Relaxed surfaces of Gd2Hf2O7 (Fd-3m)

Miller indices refer to the conventional cell with roughly a = 10.5 Å. A slab's termination, or an adsorbate's site, needn't be the most stable one. Unless it was free, the lattice is the bulk crystal's, which may come from another functional.

A (111) slab with Gd4O7 beyond the crystal's formula (22 Gd, 18 Hf and 70 O atoms, net moment 12 μB), relaxed in r2SCAN+rVV10:
110
Lattice="7.4285 0 0 0 12.8666 0 0 0 29.4937" pbc="T T F"
O 5.592 1.256 7.687
O 3.814 4.143 7.714
O 7.315 4.146 7.729
O 3.381 10.817 8.016
O 5.653 7.555 8.147
O 1.606 7.744 8.051
O 1.792 1.026 8.176
Hf 5.675 3.165 8.424
O 0.197 10.623 8.351
Gd 3.787 0.2 8.647
Gd 7.371 6.253 8.65
Hf 1.914 9.608 8.627
Gd 7.293 0.09 8.72
Gd 5.416 9.732 8.743
Gd 1.748 3.158 8.795
Gd 3.766 6.514 8.843
O 1.906 5.305 9.547
O 4.066 2.424 9.639
O 5.505 4.942 9.631
O 3.574 8.664 9.568
O 5.474 11.893 9.577
O 7.03 2.345 9.711
O 1.612 9.798 10.694
O 3.21 0.145 11.039
O 7.119 6.764 11.034
O 5.671 9.302 11.05
O 0.392 0.105 11.065
O 1.839 2.815 11.185
O 4.024 6.653 11.197
Hf 3.71 2.119 11.638
Hf 5.592 5.382 11.638
Hf 3.58 8.667 11.624
Hf 7.413 2.106 11.714
Gd 1.906 5.35 11.728
Hf 0.075 8.688 11.793
Hf 1.818 11.666 11.801
Gd 5.568 11.783 11.763
O 5.55 1.307 12.174
O 4.02 4.113 12.189
O 7.162 4.132 12.18
O 1.872 7.72 12.342
O 3.576 10.631 12.316
O 0.071 10.69 12.464
O 3.429 1.963 13.731
O 5.589 5.695 13.719
O 4.075 8.404 13.654
O 7.143 8.409 13.724
O 1.88 12.125 13.739
O 0.256 1.957 13.756
O 1.864 5.314 14.02
O 5.542 11.849 14.105
Gd 0 4.289 14.747
Gd 3.714 4.289 14.747
Gd 1.897 7.48 14.739
Hf 5.546 7.48 14.712
Gd 0 10.722 14.747
Gd 3.714 10.722 14.747
Hf 1.882 1.098 14.782
Gd 5.532 1.098 14.754
O 1.887 9.595 15.389
O 5.564 3.264 15.474
O 7.173 6.621 15.738
O 0.285 0.169 15.769
O 3.353 0.174 15.84
O 1.839 2.883 15.775
O 4 6.615 15.763
O 5.548 9.319 15.754
O 7.357 10.754 17.029
O 5.556 0.858 17.152
O 3.852 10.814 17.178
O 0.267 4.446 17.314
O 3.408 4.465 17.305
O 1.878 7.271 17.32
Gd 1.86 9.661 17.731
Hf 5.61 9.778 17.693
Hf 7.353 12.756 17.701
Gd 5.522 3.228 17.765
Hf 0.015 6.472 17.78
Hf 1.836 3.196 17.856
Hf 3.718 6.458 17.856
Hf 3.849 12.777 17.87
O 3.405 1.925 18.297
O 5.589 5.763 18.309
O 7.037 8.473 18.429
O 1.758 12.143 18.444
O 0.31 1.814 18.46
O 4.218 8.432 18.454
O 5.817 11.646 18.8
O 0.399 6.232 19.783
O 5.522 3.273 19.947
O 1.923 3.636 19.862
O 3.362 6.154 19.855
O 1.955 9.551 19.917
O 3.855 12.781 19.925
Gd 3.663 2.064 20.651
Gd 5.68 5.42 20.699
Gd 0.057 2.324 20.844
Gd 3.641 8.378 20.846
Gd 0.135 8.488 20.774
Gd 2.013 11.712 20.75
Hf 5.514 11.836 20.867
Hf 1.753 5.413 21.069
O 7.231 10.821 21.142
O 1.776 1.022 21.347
O 5.636 7.552 21.318
O 5.823 0.834 21.443
O 4.048 10.627 21.478
O 0.114 4.432 21.764
O 3.615 4.434 21.779
O 1.837 7.321 21.807

A (111) slab with Hf4O7 beyond the crystal's formula (18 Gd, 22 Hf and 70 O atoms, net moment 14 μB), relaxed in r2SCAN+rVV10:
110
Lattice="7.4285 0 0 0 12.8666 0 0 0 31.593" pbc="T T F"
O 5.57 3.226 8.907
O 5.574 9.261 9.085
O 0.333 0.296 9.195
O 3.372 0.303 9.192
O 1.853 2.89 9.229
O 1.858 8.329 9.224
O 4.096 6.576 9.295
O 7.052 6.572 9.297
Hf 3.776 8.541 9.734
Hf 7.369 8.539 9.735
Gd 5.58 11.823 9.739
Hf 3.823 2.228 9.789
Hf 7.317 2.228 9.79
Gd 1.853 5.201 9.767
Hf 5.57 5.194 9.803
Hf 1.859 11.953 9.866
O 0.263 10.615 10.123
O 3.453 10.617 10.12
O 5.569 1.166 10.43
O 3.791 4.232 10.467
O 7.347 4.229 10.47
O 3.891 8.355 11.709
O 7.256 8.351 11.71
O 0.28 1.983 11.759
O 3.432 1.986 11.758
O 5.569 5.659 11.784
O 1.857 12.166 11.79
O 5.573 11.694 11.924
O 1.856 5.534 11.964
Gd 5.57 1.052 12.739
Gd 0.006 4.323 12.789
Gd 3.707 4.324 12.787
Hf 5.571 7.469 12.774
Gd 3.724 10.744 12.794
Gd 7.423 10.748 12.795
Hf 1.857 1.181 12.879
Gd 1.855 7.482 13.004
O 5.57 3.194 13.482
O 1.859 9.685 13.524
O 0.223 0.12 13.654
O 3.493 0.12 13.653
O 1.856 3.079 13.65
O 5.571 9.307 13.71
O 7.117 6.649 13.812
O 4.025 6.651 13.812
O 5.572 0.723 15.248
O 0.196 4.403 15.212
O 3.517 4.404 15.21
O 1.856 7.232 15.264
O 4.008 10.903 15.251
O 7.137 10.902 15.251
Hf 0.049 0.088 15.715
Hf 3.667 0.088 15.713
Hf 1.857 3.217 15.797
Gd 5.571 3.217 15.797
Gd 1.857 9.65 15.797
Hf 5.571 9.65 15.797
Hf 0.047 6.346 15.88
Hf 3.666 6.345 15.878
O 5.571 5.71 16.345
O 4.006 8.398 16.342
O 7.135 8.397 16.342
O 1.858 12.068 16.329
O 0.197 2.029 16.383
O 3.518 2.03 16.381
O 7.118 12.649 17.781
O 4.026 12.651 17.781
O 1.858 3.354 17.943
O 0.221 6.314 17.94
O 3.492 6.313 17.939
O 5.572 9.992 17.883
O 5.572 3.239 18.111
O 1.855 9.615 18.069
Gd 1.859 11.818 18.589
Hf 1.857 5.253 18.714
Gd 0.008 2.109 18.806
Gd 3.708 2.11 18.804
Gd 3.72 8.552 18.798
Gd 7.419 8.556 18.799
Hf 5.572 11.831 18.819
Gd 5.573 5.381 18.854
O 1.858 0.899 19.629
O 5.569 7.606 19.669
O 5.574 0.774 19.809
O 0.283 4.447 19.835
O 3.434 4.45 19.834
O 1.857 7.134 19.803
O 3.887 10.948 19.883
O 7.252 10.945 19.884
O 3.796 2.204 21.123
O 7.352 2.202 21.126
O 5.574 5.268 21.163
O 0.262 8.683 21.473
O 3.452 8.684 21.47
Hf 1.856 7.347 21.727
Gd 1.861 1.232 21.826
Hf 5.573 1.239 21.79
Hf 3.826 4.205 21.803
Hf 7.32 4.205 21.804
Gd 5.563 7.476 21.854
Hf 3.773 10.761 21.858
Hf 7.367 10.759 21.859
O 4.091 12.728 22.296
O 7.047 12.724 22.298
O 1.861 3.543 22.364
O 0.342 6.131 22.401
O 3.382 6.137 22.398
O 1.856 10.971 22.369
O 5.569 10.039 22.508
O 5.572 3.207 22.686

A (111) slab with GdHf3O8 beyond the crystal's formula (9 Gd, 11 Hf and 36 O atoms, net moment 6 μB), relaxed in r2SCAN+rVV10:
56
Lattice="7.4285 0 0 -3.7143 6.4333 0 0 0 31.593" pbc="T T F"
O 1.86 3.215 8.907
O 4.129 0.244 9.237
O 7.052 0.217 9.236
O 5.568 2.735 9.237
Hf 0.11 2.195 9.759
Hf 3.604 2.208 9.772
Hf 1.868 5.24 9.759
Gd -1.885 5.377 9.87
O 1.863 1.142 10.423
O 3.656 4.249 10.423
O 0.043 4.264 10.392
O -0.238 2.014 11.74
O 1.851 5.632 11.74
O 3.95 2.008 11.754
O -1.861 5.363 12.114
Hf 5.572 1.072 12.697
Gd 1.863 1.064 12.801
Gd -0.008 4.293 12.784
Gd 3.724 4.288 12.801
O 1.854 3.219 13.545
O 4.04 0.187 13.752
O 7.103 0.188 13.752
O 5.573 2.841 13.752
O 1.857 0.734 15.272
O -0.295 4.459 15.271
O 4.007 4.458 15.272
Hf 0 0 15.797
Hf 3.714 0 15.797
Hf -1.857 3.217 15.797
Gd 1.857 3.217 15.797
O -0.293 1.975 16.321
O 4.009 1.974 16.322
O 1.857 5.699 16.321
O -1.858 3.592 17.841
O -3.389 6.245 17.841
O -0.326 6.247 17.841
O 1.861 3.215 18.048
Gd -0.01 2.145 18.792
Gd 3.722 2.14 18.809
Gd 1.852 5.369 18.792
Hf -1.858 5.361 18.896
O 5.575 1.07 19.479
O -0.236 4.425 19.839
O 1.863 0.801 19.853
O 3.952 4.419 19.853
O 0.058 2.184 21.17
O 3.671 2.169 21.201
O 1.852 5.291 21.17
Gd 5.599 1.056 21.723
Hf 1.846 1.193 21.834
Hf 0.111 4.225 21.821
Hf 3.604 4.238 21.834
O -1.854 3.698 22.356
O -3.338 6.216 22.357
O -0.415 6.19 22.356
O 1.854 3.218 22.686

A (111) slab with Gd4O5 beyond the crystal's formula (22 Gd, 18 Hf and 68 O atoms, net moment 16 μB), relaxed in r2SCAN+rVV10:
108
Lattice="7.4285 0 0 0 12.8666 0 0 0 29.4937" pbc="T T F"
O 5.602 7.701 7.748
O 7.313 10.647 7.82
O 3.874 10.652 7.79
O 3.673 4.278 7.937
O 5.572 1.007 8.149
O 1.916 7.579 8.151
Hf 5.582 9.639 8.403
Hf 2.043 3.382 8.691
Gd 3.827 6.555 8.682
Gd 1.923 9.715 8.697
Gd 5.434 3.105 8.829
Gd 7.406 6.78 8.868
Gd 3.914 12.627 8.891
Gd 7.276 12.659 8.859
O 5.742 5.334 9.499
O 3.321 2.145 9.586
O 0.428 2.367 9.562
O 1.581 5.026 9.6
O 1.876 11.908 9.553
O 4.135 8.81 9.718
O 7.022 8.824 9.758
O 5.589 11.344 9.763
O 5.543 2.8 11.115
O 3.422 6.578 11.106
O 7.078 0.183 11.185
O 1.86 9.333 11.174
O 4.058 0.143 11.257
O 0.341 6.691 11.258
Hf 0.024 2.154 11.625
Hf 3.68 2.104 11.723
Hf 1.837 5.363 11.679
Gd 5.587 5.404 11.688
Hf 3.726 8.576 11.67
Hf 7.414 8.644 11.742
Hf 5.587 11.75 11.797
Gd 1.883 11.766 11.766
O 1.842 1.362 12.218
O 0.248 4.136 12.197
O 3.406 4.098 12.15
O 5.57 7.825 12.265
O 3.994 10.547 12.28
O 7.219 10.617 12.339
O 3.984 1.946 13.728
O 7.117 1.945 13.677
O 1.859 5.705 13.698
O 3.417 8.424 13.758
O 0.278 8.452 13.797
O 5.559 12.089 13.826
O 5.555 5.363 13.973
O 1.881 11.794 14.056
Gd 1.857 1.072 14.747
Hf 5.571 1.072 14.747
Gd 3.688 4.318 14.709
Gd 7.408 4.301 14.711
Hf 1.857 7.505 14.747
Gd 5.571 7.505 14.747
Gd 0.026 10.693 14.785
Gd 3.734 10.71 14.782
O 1.833 3.217 15.437
O 5.587 9.648 15.521
O 5.584 2.922 15.668
O 0.297 6.587 15.736
O 3.436 6.559 15.697
O 4.026 0.199 15.817
O 7.159 0.199 15.766
O 1.855 9.306 15.796
O 3.923 4.394 17.155
O 7.149 4.464 17.213
O 5.573 7.186 17.229
O 1.872 0.783 17.276
O 0.309 10.913 17.344
O 3.466 10.875 17.297
Gd 1.831 3.245 17.727
Hf 5.556 3.261 17.697
Hf 0.034 0.04 17.771
Hf 3.729 6.367 17.752
Hf 7.417 6.435 17.824
Hf 1.877 9.648 17.815
Gd 5.556 9.607 17.806
Hf 3.69 12.857 17.869
O 7.085 2.001 18.237
O 3.373 8.32 18.236
O 4.064 1.961 18.309
O 1.854 5.678 18.32
O 0.292 8.433 18.387
O 5.6 12.211 18.379
O 5.553 3.667 19.731
O 4.121 6.187 19.735
O 7.008 6.201 19.776
O 0.393 -0.001 19.907
O 1.838 3.103 19.941
O 2.133 9.985 19.894
O 3.286 12.644 19.932
O 5.401 9.677 19.994
Gd 3.867 2.352 20.635
Gd 7.228 2.384 20.603
Gd 3.736 8.231 20.626
Gd 5.709 11.906 20.665
Gd 1.791 5.296 20.796
Gd 7.315 8.456 20.812
Hf 1.671 11.629 20.803
Hf 5.561 5.372 21.09
O 5.571 1.137 21.344
O 1.798 7.432 21.343
O 0.041 10.733 21.556
O 3.83 4.364 21.674
O 7.269 4.359 21.703
O 5.541 7.31 21.745

A (111) slab with Gd4O7 beyond the crystal's formula (22 Gd, 18 Hf and 70 O atoms, net moment 16 μB), relaxed in r2SCAN+rVV10:
110
Lattice="7.4285 0 0 0 12.8666 0 0 0 29.4937" pbc="T T F"
O 7.351 4.194 7.748
O 5.622 1.225 7.783
O 3.926 4.307 7.768
O 1.794 7.637 7.809
O 0.097 10.573 7.823
O 1.847 1.088 8.134
O 5.602 7.499 8.149
Hf 5.727 3.163 8.434
Hf 1.63 9.5 8.59
Gd 7.405 6.302 8.682
Gd 0.004 12.813 8.673
Gd 1.757 3.206 8.804
Gd 3.669 6.576 8.761
Gd 3.777 0.313 8.883
Gd 5.757 9.534 8.951
O 5.464 11.738 9.505
O 1.877 5.35 9.575
O 3.439 8.917 9.582
O 2.065 11.343 9.562
O 4.107 2.418 9.693
O 7.102 2.395 9.71
O 5.499 4.891 9.653
O 0.342 8.779 9.815
O 0.294 0.134 11.076
O 4.028 6.664 11.124
O 3.378 0.254 11.198
O 1.865 2.84 11.209
O 7.114 6.597 11.18
O 5.592 9.247 11.259
Hf 1.878 11.762 11.601
Hf 7.427 2.126 11.704
Hf 3.755 2.217 11.708
Gd 1.836 5.363 11.747
Hf 5.553 5.353 11.666
Hf 3.683 8.618 11.677
Gd 5.577 11.803 11.721
Hf 0.006 8.534 11.851
O 5.581 1.354 12.245
O 7.119 4.107 12.22
O 0.303 10.546 12.222
O 3.468 10.591 12.206
O 3.946 4.184 12.276
O 1.869 7.8 12.278
O 0.304 1.984 13.741
O 5.577 5.729 13.722
O 4.022 8.444 13.725
O 1.886 12.148 13.672
O 3.471 1.997 13.765
O 7.156 8.44 13.842
O 1.844 5.362 14.037
O 5.57 11.78 14.003
Hf 1.895 1.067 14.707
Gd 5.563 1.082 14.7
Gd 0 4.289 14.747
Gd 3.714 4.289 14.747
Gd 0 10.722 14.747
Gd 3.714 10.722 14.747
Gd 1.865 7.496 14.793
Hf 5.534 7.51 14.787
O 5.584 3.216 15.457
O 1.859 9.664 15.491
O 0.273 0.137 15.652
O 3.958 6.581 15.729
O 3.406 0.134 15.769
O 1.851 2.848 15.772
O 7.124 6.594 15.753
O 5.542 9.296 15.822
O 5.56 0.778 17.216
O 3.483 4.393 17.218
O 1.847 7.224 17.248
O 0.31 4.471 17.273
O 3.961 10.854 17.287
O 7.126 10.898 17.272
Hf 7.422 0.044 17.643
Gd 5.593 3.215 17.746
Hf 1.876 3.225 17.828
Hf 3.673 6.361 17.786
Hf 0.002 6.452 17.79
Gd 1.852 9.641 17.773
Hf 3.746 12.826 17.817
Hf 5.55 9.682 17.893
O 1.837 12.197 18.235
O 0.314 1.98 18.314
O 5.563 5.738 18.285
O 4.051 8.324 18.296
O 3.4 1.914 18.369
O 7.134 8.444 18.418
O 7.087 12.666 19.679
O 1.929 3.687 19.84
O 0.326 6.182 19.784
O 3.321 6.159 19.8
O 5.551 3.228 19.919
O 5.364 10.102 19.931
O 3.989 12.527 19.911
O 1.964 9.706 19.989
Gd 1.671 11.911 20.543
Gd 3.651 8.264 20.61
Gd 3.759 2.002 20.733
Gd 5.671 5.372 20.69
Gd 0.023 2.275 20.812
Gd 7.425 8.632 20.821
Hf 5.798 11.945 20.904
Hf 1.701 5.415 21.06
O 1.826 1.079 21.344
O 5.581 7.49 21.36
O 5.635 0.941 21.685
O 3.503 4.271 21.725
O 0.077 4.384 21.746
O 1.807 7.352 21.711
O 7.331 10.871 21.67

A (111) slab with Gd3HfO6 beyond the crystal's formula (11 Gd, 9 Hf and 34 O atoms, net moment 8 μB), relaxed in r2SCAN+rVV10:
54
Lattice="7.4285 0 0 -3.7143 6.4333 0 0 0 29.4937" pbc="T T F"
O 1.907 1.206 7.839
O 3.623 4.179 7.839
O 5.579 1.068 8.162
Hf 2.04 3.111 8.545
Gd -3.679 6.413 8.663
Gd 3.716 0.136 8.88
Gd 5.455 3.148 8.88
O 0.306 2.523 9.614
O 1.682 4.907 9.614
O -1.773 5.312 9.553
O 3.385 2.334 9.766
O 7.132 0.171 11.059
O 4.041 0.218 11.235
O 5.547 2.825 11.235
Hf 0.018 2.162 11.635
Hf 1.851 5.337 11.635
Gd -1.857 5.361 11.741
Hf 3.693 2.157 11.826
O 0.277 4.129 12.218
O 1.842 1.368 12.252
O 3.45 4.154 12.252
O -0.32 1.986 13.703
O 1.834 5.717 13.703
O 3.959 2.003 13.824
O -1.85 5.357 14.023
Gd 1.857 1.072 14.747
Hf 5.571 1.072 14.747
Gd 0 4.289 14.747
Gd 3.714 4.289 14.747
O 1.85 3.221 15.471
O 7.183 0.141 15.67
O 4.034 0.158 15.79
O 5.594 2.86 15.79
O 1.873 0.776 17.241
O 3.978 4.423 17.241
O -0.277 4.449 17.275
Hf -3.693 6.421 17.668
Gd 1.857 3.217 17.753
Hf -1.851 3.241 17.859
Hf -0.018 6.416 17.859
O -0.327 1.927 18.259
O 1.882 5.753 18.259
O 4.011 1.973 18.435
O -3.385 6.243 19.728
O 1.773 3.265 19.941
O -1.682 3.671 19.879
O -0.306 6.054 19.879
Gd -0.001 2.009 20.614
Gd 1.974 5.43 20.614
Gd 3.679 2.165 20.831
Hf -2.04 5.467 20.949
O 5.563 1.077 21.331
O 1.807 0.938 21.654
O 3.805 4.399 21.654
